Relaxed point defects in BaMg2Sb2 (P-3m1)

Each is one defect in a periodic cell, named by the atoms that it adds and removes. Nearby atoms may have rearranged, and its site needn't be the most stable one. Unless it was free, the lattice is the bulk crystal's, which may come from another functional.

One Sb vacancy (Ba10Mg20Sb19, charge +3), loosely relaxed in r2SCAN+rVV10:
49
Lattice="7.161 -4.1344 8.1417 9.548 0 -8.1417 4.774 8.2688 8.1417" pbc="T T T"
Mg 11.923 -1.443 -5.095
Mg 6.658 1.077 -3.211
Mg 12.436 1.088 -3.203
Sb 11.904 -1.414 -2.163
Ba 4.78 -0.01 0.032
Ba 14.301 0.018 -0.002
Ba 9.517 -0.1 0.087
Ba 11.992 4.163 0.051
Sb 11.896 1.392 2.141
Sb 9.546 -2.758 2.218
Sb 14.34 -2.753 2.23
Sb 2.39 1.391 2.237
Sb 7.17 1.389 2.175
Sb 16.717 1.378 2.234
Sb 9.561 5.502 2.169
Sb 14.339 5.483 2.173
Mg 16.718 -1.371 2.794
Mg 11.894 -1.32 3.047
Mg 14.25 2.736 3.039
Mg 11.973 6.825 3.036
Mg 7.165 -1.365 3.105
Mg 4.829 2.819 3.052
Mg 9.532 2.769 3.07
Mg 16.708 1.951 4.938
Mg 11.899 1.389 5.037
Mg 9.526 -2.765 5.106
Mg 7.188 1.37 5.08
Mg 4.809 5.529 5.072
Mg 9.539 5.489 5.071
Mg 14.319 5.487 5.051
Sb 9.557 2.757 5.95
Sb 7.159 -1.364 5.999
Sb 11.928 -1.349 5.972
Sb 14.281 2.744 5.965
Sb 4.799 2.787 5.972
Sb 19.126 2.756 5.982
Sb 11.957 6.845 5.959
Sb 7.184 6.886 5.964
Ba 9.563 0.038 8.117
Ba 7.219 4.142 8.137
Ba 4.812 8.256 8.116
Ba 14.261 0.04 8.224
Ba 11.91 4.142 8.173
Ba 16.699 4.118 8.197
Sb 11.957 1.402 10.336
Sb 9.56 5.525 10.361
Mg 9.623 2.787 11.2
Mg 14.354 2.767 11.228
Mg 9.571 5.53 13.238

One Sb vacancy (Ba10Mg20Sb19, charge +1), relaxed in r2SCAN+rVV10:
49
Lattice="7.161 -4.1344 8.1417 9.548 0 -8.1417 4.774 8.2688 8.1417" pbc="T T T"
Mg 11.941 -1.368 -5.09
Mg 7.188 1.378 -3.095
Mg 11.92 1.386 -3.106
Sb 11.909 -1.34 -2.192
Ba 4.785 0.006 -0.006
Ba 9.547 -0.021 0.039
Ba 14.325 -0.002 -0.005
Ba 11.953 4.137 0.032
Sb 9.561 -2.755 2.185
Sb 14.351 -2.743 2.2
Sb 2.372 1.399 2.189
Sb 7.168 1.39 2.171
Sb 11.936 1.382 2.169
Sb 16.713 1.351 2.19
Sb 9.559 5.52 2.176
Sb 14.334 5.508 2.178
Mg 7.167 -1.376 3.055
Mg 11.95 -1.375 3.06
Mg 14.331 2.749 3.053
Mg 4.773 2.765 3.055
Mg 9.553 2.767 3.064
Mg 11.955 6.896 3.058
Mg 16.716 -1.375 3.17
Mg 16.706 1.365 5.033
Mg 9.567 -2.765 5.076
Mg 7.149 1.374 5.066
Mg 11.928 1.376 5.065
Mg 4.77 5.513 5.072
Mg 9.558 5.523 5.073
Mg 14.338 5.492 5.068
Sb 7.164 -1.384 5.935
Sb 11.985 -1.376 5.947
Sb 14.336 2.711 5.941
Sb 19.068 2.724 5.943
Sb 4.731 2.758 5.944
Sb 9.541 2.765 5.941
Sb 7.164 6.885 5.948
Sb 11.984 6.901 5.95
Ba 7.167 -4.13 8.132
Ba 9.552 -0.004 8.126
Ba 7.162 4.131 8.134
Ba 11.943 4.128 8.142
Ba 16.715 4.13 8.137
Ba 14.303 0.017 8.179
Sb 11.935 1.387 10.321
Sb 9.549 5.515 10.324
Mg 9.543 2.76 11.196
Mg 14.328 2.759 11.207
Mg 9.535 5.519 13.206

One Sb vacancy (Ba10Mg20Sb19, charge +2, atomic moments summing to 0.2 μB), relaxed in r2SCAN+rVV10:
49
Lattice="7.161 -4.1344 8.1417 9.548 0 -8.1417 4.774 8.2688 8.1417" pbc="T T T"
Mg 11.933 -1.405 -5.091
Mg 6.938 1.235 -3.141
Mg 12.164 1.245 -3.145
Sb 11.91 -1.38 -2.177
Ba 9.533 -0.057 0.045
Ba 4.783 -0.013 0.007
Ba 14.32 0.004 -0.008
Ba 11.968 4.152 0.027
Sb 9.552 -2.753 2.193
Sb 14.348 -2.746 2.218
Sb 2.379 1.396 2.213
Sb 7.17 1.39 2.172
Sb 11.921 1.384 2.16
Sb 16.716 1.362 2.212
Sb 9.558 5.513 2.175
Sb 14.333 5.497 2.174
Mg 16.717 -1.372 3.022
Mg 14.294 2.748 3.048
Mg 11.96 6.861 3.05
Mg 7.166 -1.371 3.074
Mg 11.921 -1.352 3.055
Mg 4.803 2.79 3.056
Mg 9.545 2.768 3.07
Mg 16.709 1.639 4.994
Mg 9.545 -2.768 5.083
Mg 7.17 1.369 5.071
Mg 11.915 1.382 5.055
Mg 4.788 5.52 5.073
Mg 9.545 5.506 5.074
Mg 14.33 5.493 5.058
Sb 9.549 2.76 5.947
Sb 7.164 -1.376 5.96
Sb 11.948 -1.365 5.96
Sb 14.31 2.732 5.953
Sb 19.1 2.745 5.964
Sb 4.769 2.771 5.959
Sb 7.17 6.886 5.955
Sb 11.968 6.87 5.956
Ba 9.557 0.023 8.122
Ba 7.191 4.141 8.134
Ba 4.792 8.262 8.122
Ba 14.285 0.029 8.188
Ba 11.924 4.134 8.158
Ba 16.706 4.127 8.162
Sb 11.945 1.393 10.329
Sb 9.552 5.521 10.339
Mg 9.581 2.776 11.199
Mg 14.338 2.765 11.216
Mg 9.555 5.527 13.217

One interstitial Sb atom (Ba10Mg20Sb21, charge +1), loosely relaxed in r2SCAN+rVV10:
51
Lattice="7.161 -4.1344 8.1417 9.548 0 -8.1417 4.774 8.2688 8.1417" pbc="T T T"
Sb 9.544 -0.005 -4.068
Mg 7.165 1.576 -2.957
Mg 11.924 1.557 -2.951
Sb 11.889 -1.362 -2.256
Sb 9.537 3.037 -2.054
Ba 4.779 0.003 -0.004
Ba 14.339 0.017 -0.001
Ba 9.547 0.057 -0.035
Ba 11.924 4.122 -0.018
Ba 14.337 8.225 0.029
Sb 14.345 5.232 2.049
Sb 9.562 -2.763 2.179
Sb 11.911 1.303 2.175
Sb 7.156 1.375 2.179
Sb 16.745 1.405 2.193
Sb 9.521 5.491 2.175
Sb 14.381 -2.774 2.254
Sb 2.34 1.349 2.265
Mg 11.955 6.707 2.945
Mg 14.302 2.6 3.028
Mg 9.55 2.73 3.044
Mg 16.717 6.697 2.956
Mg 7.198 -1.358 3.061
Mg 11.897 -1.406 3.117
Mg 4.809 2.763 3.11
Mg 16.733 -1.203 3.19
Mg 14.31 5.336 4.948
Mg 9.522 5.502 5.022
Mg 9.52 -2.776 5.075
Mg 7.184 1.374 5.069
Mg 11.92 1.356 5.065
Mg 16.741 1.533 5.11
Mg 4.784 5.536 5.088
Sb 14.295 2.729 5.943
Sb 9.579 2.757 5.936
Sb 11.99 6.917 5.875
Sb 7.154 -1.368 5.958
Sb 11.882 -1.376 5.992
Sb 4.813 2.773 5.959
Sb 19.134 2.833 5.957
Sb 7.178 6.895 5.955
Ba 9.527 0.008 8.147
Ba 7.216 4.099 8.091
Ba 11.97 4.124 8.126
Ba 16.699 4.117 8.136
Ba 14.287 0.03 8.179
Sb 11.918 1.375 10.338
Sb 9.612 5.509 10.282
Mg 9.574 2.776 11.209
Mg 14.311 2.761 11.206
Mg 9.598 5.54 13.158

One interstitial Sb atom (Ba10Mg20Sb21, charge +3), relaxed in r2SCAN+rVV10:
51
Lattice="7.161 -4.1344 8.1417 9.548 0 -8.1417 4.774 8.2688 8.1417" pbc="T T T"
Mg 11.866 -1.448 -4.996
Sb 11.869 4.111 -4.041
Mg 7.046 1.309 -3.101
Mg 11.916 1.134 -2.959
Sb 9.548 2.726 -2.227
Sb 11.899 -1.52 -2.119
Ba 9.542 -0.063 0.039
Ba 14.277 -0.057 0.036
Ba 4.795 0.031 0.006
Ba 7.116 4.11 0.032
Ba 14.279 8.24 0.034
Ba 11.887 4.098 0.093
Sb 9.487 -2.799 2.22
Sb 14.209 -2.844 2.157
Sb 7.215 1.331 2.19
Sb 11.919 1.344 2.211
Sb 9.488 5.465 2.235
Sb 14.29 5.484 2.217
Sb 16.708 1.331 2.27
Sb 2.373 1.401 2.29
Mg 16.497 -1.525 3.013
Mg 4.924 2.652 3.048
Mg 7.151 -1.4 3.097
Mg 11.871 -1.401 3.082
Mg 9.549 2.742 3.112
Mg 14.216 2.759 3.146
Mg 11.879 6.825 3.099
Mg 9.518 -2.752 5.105
Mg 7.174 1.321 5.069
Mg 11.843 1.336 5.096
Mg 9.524 5.479 5.12
Mg 14.247 5.485 5.113
Mg 16.464 1.439 5.173
Mg 4.893 5.585 5.184
Sb 4.697 2.743 5.946
Sb 19.024 2.679 5.917
Sb 7.111 -1.41 5.995
Sb 11.91 -1.387 5.967
Sb 9.477 2.736 5.997
Sb 14.173 2.754 6.021
Sb 7.183 6.915 6.045
Sb 11.908 6.88 5.988
Ba 9.511 -0.023 8.111
Ba 7.128 4.132 8.175
Ba 11.853 4.141 8.169
Ba 16.6 4.05 8.203
Sb 9.498 5.603 10.332
Sb 11.851 1.355 10.425
Mg 9.501 2.951 11.167
Mg 14.344 2.766 11.299
Mg 9.529 5.532 13.209

One interstitial Sb atom (Ba10Mg20Sb21, charge -1), relaxed in r2SCAN+rVV10:
51
Lattice="7.161 -4.1344 8.1417 9.548 0 -8.1417 4.774 8.2688 8.1417" pbc="T T T"
Ba 9.583 -0.008 -8.053
Mg 11.922 -1.368 -5.196
Sb 9.287 0.155 -4.502
Mg 11.912 1.47 -3.142
Mg 7.18 1.361 -2.958
Sb 11.894 -1.36 -2.28
Sb 9.553 2.965 -2.112
Ba 9.527 0.005 -0.103
Ba 14.344 0.036 -0.072
Ba 4.779 -0.01 -0.007
Ba 11.957 4.114 -0.029
Sb 14.287 -2.715 2.11
Sb 11.94 1.308 2.144
Sb 7.246 1.355 2.135
Sb 2.631 1.502 2.105
Sb 14.332 5.262 2.09
Sb 9.565 -2.76 2.159
Sb 16.771 1.388 2.173
Sb 9.522 5.485 2.194
Mg 7.18 -1.381 3.03
Mg 14.342 2.621 3.005
Mg 9.585 2.723 3.025
Mg 4.935 2.816 3.001
Mg 11.903 -1.394 3.097
Mg 16.896 -1.252 3.101
Mg 11.895 6.694 3.107
Mg 7.186 1.344 5.03
Mg 11.945 1.347 5.04
Mg 14.212 5.503 4.994
Mg 9.53 -2.77 5.069
Mg 16.735 1.478 5.099
Mg 4.775 5.528 5.069
Mg 9.462 5.457 5.099
Sb 7.158 -1.386 5.933
Sb 11.934 -1.395 5.941
Sb 9.556 2.7 5.905
Sb 4.809 2.759 5.888
Sb 14.298 2.765 5.907
Sb 19.136 2.802 5.95
Sb 7.128 6.9 5.955
Sb 11.771 6.767 6.061
Ba 9.571 0.001 8.126
Ba 14.331 0.019 8.132
Ba 7.187 4.113 8.102
Ba 11.927 4.099 8.13
Ba 16.698 4.103 8.089
Sb 11.967 1.426 10.335
Sb 9.554 5.517 10.315
Mg 9.582 2.785 11.21
Mg 14.329 2.78 11.211
Mg 9.551 5.526 13.186

One interstitial Sb atom (Ba10Mg20Sb21, charge -3), relaxed in r2SCAN+rVV10:
51
Lattice="7.161 -4.1344 8.1417 9.548 0 -8.1417 4.774 8.2688 8.1417" pbc="T T T"
Ba 9.531 0.016 -7.916
Mg 11.906 -1.358 -5.037
Sb 9.555 -0.003 -4.081
Mg 7.205 1.356 -3.112
Mg 11.936 1.352 -3.121
Sb 12.162 -1.492 -2.117
Sb 9.559 2.969 -2.1
Ba 9.571 -0.011 -0.233
Ba 4.782 -0.003 -0.004
Ba 14.333 0.01 0.002
Ba 11.932 4.129 -0.009
Sb 14.107 -2.642 2.111
Sb 7.244 1.355 2.142
Sb 2.605 1.499 2.081
Sb 14.322 5.296 2.09
Sb 9.491 -2.758 2.16
Sb 16.762 1.346 2.226
Sb 11.88 1.381 2.155
Sb 9.531 5.528 2.247
Mg 11.819 -1.335 2.999
Mg 14.317 2.659 3.002
Mg 4.895 2.802 3
Mg 9.556 2.772 3.045
Mg 7.159 -1.385 3.056
Mg 16.729 -1.424 3.109
Mg 11.943 6.917 3.115
Mg 7.174 1.339 5.046
Mg 11.925 1.356 5.039
Mg 14.314 5.558 5.025
Mg 9.559 -2.751 5.081
Mg 16.725 1.472 5.134
Mg 4.776 5.496 5.092
Mg 9.437 5.467 5.137
Sb 11.954 -1.386 5.902
Sb 4.801 2.74 5.891
Sb 9.53 2.701 5.929
Sb 14.281 2.789 5.909
Sb 7.229 -1.376 5.976
Sb 19.162 2.753 5.98
Sb 7.087 6.913 5.994
Sb 11.729 6.769 6.054
Ba 14.333 0.022 8.119
Ba 11.903 4.13 8.121
Ba 16.706 4.123 8.131
Ba 9.589 0.009 8.153
Ba 7.167 4.108 8.151
Sb 11.966 1.432 10.348
Sb 9.539 5.516 10.373
Mg 9.57 2.776 11.239
Mg 14.32 2.796 11.233
Mg 9.675 5.469 13.278

One interstitial Sb atom (Ba10Mg20Sb21, charge +2, atomic moments summing to 0.4 μB), relaxed in r2SCAN+rVV10:
51
Lattice="7.161 -4.1344 8.1417 9.548 0 -8.1417 4.774 8.2688 8.1417" pbc="T T T"
Sb 9.548 -0.002 -4.07
Mg 7.069 1.526 -2.982
Mg 12.017 1.524 -2.969
Sb 11.891 -1.361 -2.248
Sb 9.534 2.88 -2.144
Ba 4.781 0.002 -0.006
Ba 9.545 0.016 0.013
Ba 14.344 0.022 -0.004
Ba 7.112 4.124 0.026
Ba 11.943 4.129 -0.009
Sb 14.345 5.385 2.137
Sb 9.503 5.472 2.148
Sb 9.567 -2.763 2.179
Sb 14.375 -2.775 2.244
Sb 11.931 1.336 2.176
Sb 7.153 1.366 2.19
Sb 16.728 1.446 2.172
Sb 2.345 1.361 2.261
Mg 11.864 6.743 2.963
Mg 16.809 6.744 2.977
Mg 7.203 -1.36 3.07
Mg 11.887 -1.38 3.113
Mg 16.722 -1.183 3.091
Mg 9.547 2.723 3.054
Mg 14.303 2.66 3.057
Mg 4.829 2.779 3.118
Mg 14.322 5.313 5.044
Mg 9.504 5.489 5.015
Mg 9.515 -2.774 5.069
Mg 7.187 1.374 5.077
Mg 11.915 1.367 5.069
Mg 16.74 1.471 5.077
Mg 4.786 5.543 5.081
Sb 9.574 2.767 5.943
Sb 7.182 6.901 5.945
Sb 11.989 6.907 5.878
Sb 7.148 -1.369 5.959
Sb 11.862 -1.363 5.988
Sb 14.316 2.685 5.961
Sb 4.832 2.793 5.984
Sb 19.111 2.799 5.958
Ba 9.523 0.023 8.141
Ba 7.217 4.14 8.103
Ba 11.972 4.111 8.13
Ba 16.696 4.116 8.134
Ba 4.789 8.255 8.118
Sb 11.92 1.369 10.333
Sb 9.631 5.498 10.288
Mg 9.579 2.767 11.207
Mg 14.309 2.76 11.2
Mg 9.605 5.515 13.165

One interstitial Sb atom (Ba10Mg20Sb21, charge -2, atomic moments summing to 0.4 μB), relaxed in r2SCAN+rVV10:
51
Lattice="7.161 -4.1344 8.1417 9.548 0 -8.1417 4.774 8.2688 8.1417" pbc="T T T"
Ba 9.566 -0.003 -7.978
Mg 11.92 -1.363 -5.16
Sb 9.549 0.001 -4.115
Mg 11.938 1.444 -3.155
Mg 7.187 1.359 -3.04
Sb 12.021 -1.424 -2.217
Sb 9.553 2.99 -2.126
Ba 9.54 0.002 -0.223
Ba 4.781 0 -0.03
Ba 14.327 -0.002 -0.03
Ba 11.941 4.131 -0.033
Sb 9.528 -2.755 2.14
Sb 11.898 1.346 2.126
Sb 7.24 1.356 2.121
Sb 2.619 1.509 2.057
Sb 14.327 5.274 2.065
Sb 14.245 -2.71 2.157
Sb 16.756 1.356 2.189
Sb 9.528 5.515 2.205
Mg 7.174 -1.38 3.028
Mg 11.88 -1.37 3.012
Mg 14.318 2.639 2.984
Mg 4.91 2.813 2.984
Mg 9.566 2.751 3.016
Mg 16.809 -1.368 3.092
Mg 11.939 6.82 3.095
Mg 7.176 1.341 5.021
Mg 11.93 1.352 5.015
Mg 14.236 5.505 4.989
Mg 9.545 -2.756 5.056
Mg 16.724 1.493 5.101
Mg 4.77 5.515 5.066
Mg 9.426 5.453 5.099
Sb 7.19 -1.377 5.942
Sb 11.943 -1.386 5.897
Sb 4.806 2.749 5.877
Sb 9.538 2.697 5.898
Sb 14.285 2.778 5.896
Sb 19.146 2.787 5.954
Sb 11.718 6.756 6.027
Sb 7.096 6.911 5.964
Ba 9.58 0.017 8.119
Ba 14.322 0.03 8.111
Ba 7.174 4.099 8.111
Ba 11.915 4.117 8.105
Ba 16.714 4.137 8.111
Sb 11.96 1.435 10.326
Sb 9.551 5.519 10.325
Mg 9.566 2.78 11.208
Mg 14.319 2.793 11.204
Mg 9.612 5.503 13.212

One interstitial Ba atom (Ba11Mg20Sb20, charge +2), loosely relaxed in r2SCAN+rVV10:
51
Lattice="7.161 -4.1344 8.1417 9.548 0 -8.1417 4.774 8.2688 8.1417" pbc="T T T"
Ba 9.554 0 -4.073
Mg 6.913 1.508 -3.002
Mg 12.192 1.509 -2.99
Sb 11.993 -1.417 -2.219
Sb 9.56 2.804 -2.217
Ba 4.78 0.001 -0.006
Ba 14.342 0.024 -0.006
Ba 7.111 4.081 0.015
Ba 11.941 4.133 -0.005
Ba 9.546 -0.014 0.069
Sb 9.443 5.449 2.142
Sb 9.551 -2.767 2.17
Sb 14.276 -2.717 2.211
Sb 2.452 1.414 2.219
Sb 7.168 1.356 2.187
Sb 11.928 1.381 2.166
Sb 16.722 1.512 2.163
Sb 14.32 5.466 2.211
Mg 2.648 -1.508 2.995
Mg 16.726 -1.096 2.988
Mg 11.687 6.765 2.984
Mg 7.209 -1.366 3.077
Mg 11.864 -1.343 3.061
Mg 9.54 2.727 3.062
Mg 14.293 2.7 3.063
Mg 4.862 2.801 3.081
Mg 9.51 -2.769 5.06
Mg 7.199 1.36 5.075
Mg 11.893 1.378 5.052
Mg 16.747 1.433 5.072
Mg 14.32 5.228 5.147
Mg 4.792 5.539 5.072
Mg 9.471 5.467 5.054
Sb 9.554 2.756 5.942
Sb 7.164 6.91 5.946
Sb 11.882 6.853 5.916
Sb 7.166 -1.368 5.967
Sb 11.815 -1.333 5.975
Sb 14.318 2.62 5.974
Sb 4.892 2.817 5.994
Sb 19.112 2.751 5.968
Ba 9.53 0.047 8.147
Ba 11.966 4.087 8.126
Ba 16.699 4.11 8.141
Ba 7.22 4.186 8.117
Sb 11.941 1.378 10.333
Sb 9.68 5.466 10.302
Mg 9.599 2.754 11.224
Mg 14.295 2.773 11.201
Mg 9.629 5.475 13.216
Ba 11.948 4.147 16.203

Sb in place of one Ba atom (Ba9Mg20Sb21, charge -2, atomic moments summing to 0.4 μB), loosely relaxed in r2SCAN+rVV10:
50
Lattice="7.161 -4.1344 8.1417 9.548 0 -8.1417 4.774 8.2688 8.1417" pbc="T T T"
Mg 11.94 -1.365 -5.1
Mg 11.986 1.37 -3.074
Mg 7.188 1.334 -2.932
Sb 11.943 -1.388 -2.204
Sb 9.593 2.74 -2.148
Ba 14.394 -0.207 -0.03
Ba 4.707 -0.013 -0.011
Ba 9.581 -0.006 -0.011
Ba 7.187 4.138 0.009
Ba 12.056 4.303 0.002
Sb 7.173 1.407 2.128
Sb 9.549 -2.756 2.184
Sb 16.711 1.337 2.161
Sb 2.401 1.366 2.191
Sb 11.961 1.4 2.152
Sb 9.593 5.533 2.17
Sb 14.42 5.436 2.259
Sb 14.27 -2.652 2.394
Mg 12.063 6.923 2.926
Mg 7.18 -1.331 3.038
Mg 9.581 2.78 3.034
Mg 16.774 -1.419 3.064
Mg 11.851 -1.321 3.079
Mg 4.76 2.747 3.07
Mg 14.353 2.742 3.073
Mg 16.621 1.297 5.041
Mg 7.197 1.401 5.037
Mg 9.512 -2.8 5.106
Mg 11.931 1.373 5.06
Mg 4.809 5.502 5.075
Mg 9.553 5.538 5.061
Mg 14.348 5.467 5.074
Sb 19.022 2.63 5.75
Sb 7.235 -1.307 5.864
Sb 9.571 2.773 5.943
Sb 7.153 6.876 5.935
Sb 11.956 6.852 5.945
Sb 11.933 -1.39 5.956
Sb 4.813 2.742 5.977
Sb 14.306 2.713 5.976
Ba 9.524 -0.063 8.131
Ba 11.941 4.138 8.143
Ba 7.147 4.18 8.144
Ba 16.704 4.15 8.127
Sb 20.081 4.22 8.096
Sb 11.961 1.375 10.307
Sb 9.577 5.543 10.338
Mg 9.553 2.783 11.08
Mg 14.359 2.75 11.218
Mg 9.63 5.481 13.349

Ba in place of one Sb atom (Ba11Mg20Sb19, charge +1, atomic moments summing to 0.7 μB), relaxed in r2SCAN+rVV10:
50
Lattice="7.161 -4.1344 8.1417 9.548 0 -8.1417 4.774 8.2688 8.1417" pbc="T T T"
Mg 12.015 -1.307 -5.094
Mg 7.149 1.387 -3.08
Mg 11.931 1.405 -3.026
Sb 11.965 -1.398 -2.223
Ba 9.514 2.728 -0.47
Ba 9.566 -0.534 0.031
Ba 4.787 0.036 -0.044
Ba 14.335 -0.004 -0.028
Ba 12.339 4.346 0.005
Sb 7.227 1.414 2.038
Sb 11.88 1.395 2.031
Sb 9.558 5.422 2.061
Sb 9.559 -2.903 2.23
Sb 14.346 -2.738 2.176
Sb 16.685 1.348 2.224
Sb 2.382 1.425 2.211
Sb 14.423 5.584 2.189
Mg 7.186 -1.381 3.013
Mg 11.94 -1.404 3.007
Mg 4.778 2.765 3.025
Mg 14.325 2.772 3.004
Mg 11.938 6.904 3
Mg 9.561 2.744 3.102
Mg 16.706 -1.38 3.327
Mg 7.193 1.374 4.998
Mg 11.905 1.386 4.965
Mg 9.547 5.471 5.017
Mg 14.338 5.529 5.026
Mg 9.535 -2.799 5.081
Mg 16.705 1.36 5.123
Mg 4.786 5.533 5.075
Sb 7.171 -1.356 5.882
Sb 11.887 -1.353 5.877
Sb 9.552 2.73 5.932
Sb 4.845 2.754 5.892
Sb 14.278 2.796 5.87
Sb 19.128 2.796 5.926
Sb 7.187 6.857 5.944
Sb 11.911 6.871 5.866
Ba 7.194 -4.056 8.135
Ba 9.478 -0.013 8.147
Ba 13.883 0.281 8.15
Ba 7.214 4.111 8.137
Ba 11.887 4.139 8.106
Ba 16.743 4.069 8.1
Sb 9.566 5.547 10.29
Sb 11.824 1.43 10.375
Mg 14.326 2.658 11.212
Mg 9.464 2.81 11.21
Mg 9.577 5.529 13.176

Ba in place of one Sb atom (Ba11Mg20Sb19, charge +3), loosely relaxed in r2SCAN+rVV10:
50
Lattice="7.161 -4.1344 8.1417 9.548 0 -8.1417 4.774 8.2688 8.1417" pbc="T T T"
Mg 12.014 -1.299 -5.092
Mg 6.953 1.234 -3.283
Mg 12.033 1.383 -3.192
Sb 11.926 -1.313 -2.188
Ba 9.352 2.635 -0.691
Ba 14.363 0.003 -0.053
Ba 4.788 0.011 -0.035
Ba 12.335 4.331 0.09
Ba 9.586 -0.608 0.188
Sb 7.222 1.427 2.023
Sb 11.869 1.387 1.999
Sb 9.565 5.419 2.046
Sb 14.345 -2.748 2.114
Sb 2.395 1.427 2.139
Sb 16.686 1.36 2.159
Sb 14.448 5.569 2.211
Sb 9.569 -2.943 2.307
Mg 11.95 -1.388 3.014
Mg 4.762 2.787 3.035
Mg 14.324 2.752 3.001
Mg 11.983 6.875 2.987
Mg 7.181 -1.393 3.058
Mg 9.559 2.745 3.058
Mg 16.722 -1.368 3.256
Mg 7.186 1.387 5.005
Mg 11.913 1.396 4.955
Mg 16.719 1.462 4.961
Mg 9.575 5.495 5.03
Mg 14.389 5.503 5.046
Mg 9.584 -2.804 5.146
Mg 4.765 5.551 5.131
Sb 7.2 -1.352 5.901
Sb 12.01 -1.332 5.913
Sb 14.304 2.721 5.887
Sb 4.793 2.769 5.909
Sb 9.566 2.759 5.898
Sb 12.005 6.892 5.894
Sb 19.069 2.77 5.964
Sb 7.205 6.846 5.979
Ba 7.21 -4.063 8.114
Ba 9.479 0.02 8.127
Ba 7.24 4.115 8.133
Ba 11.865 4.136 8.144
Ba 16.722 4.084 8.107
Ba 13.829 0.354 8.33
Sb 9.566 5.563 10.324
Sb 11.772 1.473 10.444
Mg 9.434 2.849 11.235
Mg 14.321 2.636 11.281
Mg 9.567 5.562 13.209

Ba in place of one Sb atom (Ba11Mg20Sb19, charge +5), relaxed in r2SCAN+rVV10:
50
Lattice="7.161 -4.1344 8.1417 9.548 0 -8.1417 4.774 8.2688 8.1417" pbc="T T T"
Mg 11.982 -1.409 -5.049
Mg 4.949 0.094 -3.807
Mg 12.505 1.163 -3.167
Ba 8.172 1.83 -2.911
Sb 11.857 -1.324 -2.131
Ba 14.273 0.11 0.015
Ba 4.876 0.031 0.136
Ba 12.06 4.243 0.107
Ba 9.597 -0.212 0.309
Ba 7.115 4.296 0.276
Sb 14.342 -2.75 2.132
Sb 7.254 1.439 2.25
Sb 16.77 1.441 2.236
Sb 11.928 1.479 2.181
Sb 14.437 5.484 2.196
Mg 16.807 -1.299 2.272
Sb 2.454 1.407 2.271
Sb 9.642 5.652 2.313
Sb 9.702 -2.776 2.402
Mg 12.156 6.876 3.037
Mg 12.051 -1.195 3.065
Mg 14.309 2.757 3.067
Mg 4.885 2.861 3.109
Mg 7.226 -1.318 3.233
Mg 9.594 2.826 3.16
Mg 16.788 1.974 4.95
Mg 11.968 1.37 5.073
Mg 14.333 5.483 5.069
Mg 4.865 5.59 5.104
Mg 4.808 -2.677 5.175
Mg 7.236 1.425 5.17
Mg 9.651 5.372 5.187
Mg 9.483 -2.622 5.262
Sb 12.091 -1.444 5.947
Sb 11.953 6.957 5.942
Sb 9.647 2.725 6.031
Sb 14.339 2.712 5.997
Sb 19.188 2.807 6.01
Sb 4.865 2.874 6.016
Sb 7.349 6.968 5.977
Sb 7.158 -1.297 6.142
Ba 9.71 0.057 8.129
Ba 4.874 8.225 8.14
Ba 7.31 4.181 8.19
Ba 11.992 4.201 8.22
Ba 16.744 4.153 8.168
Sb 11.968 1.445 10.384
Sb 9.654 5.58 10.443
Mg 9.667 2.849 11.243
Mg 14.311 2.737 11.266

Ba in place of one Sb atom (Ba11Mg20Sb19, charge -1, atomic moments summing to 0.5 μB), relaxed in r2SCAN+rVV10:
50
Lattice="7.161 -4.1344 8.1417 9.548 0 -8.1417 4.774 8.2688 8.1417" pbc="T T T"
Mg 12.022 -1.292 -5.069
Mg 4.992 0.144 -3.904
Mg 11.758 1.631 -3.031
Ba 7.962 1.876 -2.618
Sb 11.969 -1.276 -2.217
Ba 0.061 0.034 0.007
Ba 4.895 0.019 0.001
Ba 14.361 0.063 -0.007
Ba 11.921 4.138 -0.036
Ba 9.733 -0.095 0.176
Sb 2.534 1.397 2.107
Sb 16.814 1.475 2.122
Sb 14.444 -2.672 2.227
Sb 7.274 1.43 2.174
Sb 12.05 1.518 2.246
Sb 14.442 5.523 2.197
Sb 9.722 -2.746 2.305
Sb 9.677 5.638 2.303
Mg 16.978 -1.233 2.86
Mg 7.229 -1.332 3.071
Mg 12.073 -1.166 3.08
Mg 4.836 2.769 3.081
Mg 9.622 2.828 3.071
Mg 14.476 2.79 3.105
Mg 12.183 6.929 3.089
Mg 16.896 1.074 5.117
Mg 7.19 1.431 5.088
Mg 12.017 1.464 5.136
Mg 4.839 5.545 5.131
Mg 14.443 5.471 5.125
Mg 9.5 -2.629 5.176
Mg 9.667 5.429 5.171
Sb 4.802 2.803 5.942
Sb 7.296 6.973 5.921
Sb 7.142 -1.319 5.952
Sb 11.924 -1.295 5.968
Sb 14.467 2.702 5.966
Sb 9.578 2.753 5.961
Sb 19.158 2.775 5.951
Sb 12.042 6.86 5.989
Ba 9.595 0.055 8.139
Ba 7.225 4.209 8.134
Ba 16.81 4.202 8.143
Ba 12.042 4.137 8.163
Ba 14.337 0.187 8.327
Sb 9.643 5.55 10.346
Sb 11.957 1.397 10.391
Mg 9.592 2.819 11.226
Mg 14.328 2.754 11.205
Mg 9.554 5.532 13.231
